Relaxed crystal structures

Ti2Co2Pt (Cmcm), relaxed in r2SCAN:
{"group": "Cmcm", "cell": {"a": 13.667, "b": 4.569, "c": 4.345}, "sites": [["Ti", "8g", 0.117, 0.2204, 0.25], ["Co", "8g", 0.2051, 0.675, 0.25], ["Pt", "4c", 0, 0.7175, 0.25]]}

KCo2Te2 (I4/mmm), relaxed in PBE:
{"group": "I4/mmm", "cell": {"a": 4.094, "c": 14.373}, "sites": [["K", "2a", 0, 0, 0], ["Co", "4d", 0, 0.5, 0.25], ["Te", "4e", 0, 0, 0.3507]]}

Co2Pt2Zn (I4/mmm), relaxed in r2SCAN:
{"group": "I4/mmm", "cell": {"a": 2.768, "c": 17.228}, "sites": [["Zn", "2a", 0, 0, 0], ["Pt", "4e", 0, 0, 0.3937], ["Co", "4e", 0, 0, 0.2102]]}

Co2PtZn2 (I4/mmm), relaxed in r2SCAN:
{"group": "I4/mmm", "cell": {"a": 2.924, "c": 14.896}, "sites": [["Pt", "2a", 0, 0, 0], ["Zn", "4e", 0, 0, 0.3901], ["Co", "4e", 0, 0, 0.2105]]}

Co2NiGa2 (I4/mmm), relaxed in r2SCAN:
{"group": "I4/mmm", "cell": {"a": 2.923, "c": 13.859}, "sites": [["Ni", "2a", 0, 0, 0], ["Ga", "4e", 0, 0, 0.3975], ["Co", "4e", 0, 0, 0.2025]]}

Co2NiAl2 (I4/mmm), relaxed in r2SCAN:
{"group": "I4/mmm", "cell": {"a": 2.882, "c": 14.029}, "sites": [["Ni", "2a", 0, 0, 0], ["Al", "4e", 0, 0, 0.3986], ["Co", "4e", 0, 0, 0.2036]]}

Co2NiBe2 (I4/mmm), relaxed in r2SCAN:
{"group": "I4/mmm", "cell": {"a": 2.573, "c": 13.836}, "sites": [["Ni", "2a", 0, 0, 0], ["Be", "4e", 0, 0, 0.4054], ["Co", "4e", 0, 0, 0.1942]]}

Co2PdBe2 (I4/mmm), relaxed in r2SCAN:
{"group": "I4/mmm", "cell": {"a": 2.712, "c": 13.857}, "sites": [["Pd", "2a", 0, 0, 0], ["Be", "4e", 0, 0, 0.392], ["Co", "4e", 0, 0, 0.1997]]}

Co2AuBe2 (I4/mmm), relaxed in r2SCAN:
{"group": "I4/mmm", "cell": {"a": 2.818, "c": 13.68}, "sites": [["Au", "2a", 0, 0, 0], ["Be", "4e", 0, 0, 0.3831], ["Co", "4e", 0, 0, 0.2023]]}

Co2PtBe2 (I4/mmm), relaxed in r2SCAN:
{"group": "I4/mmm", "cell": {"a": 2.731, "c": 13.828}, "sites": [["Pt", "2a", 0, 0, 0], ["Be", "4e", 0, 0, 0.393], ["Co", "4e", 0, 0, 0.2004]]}
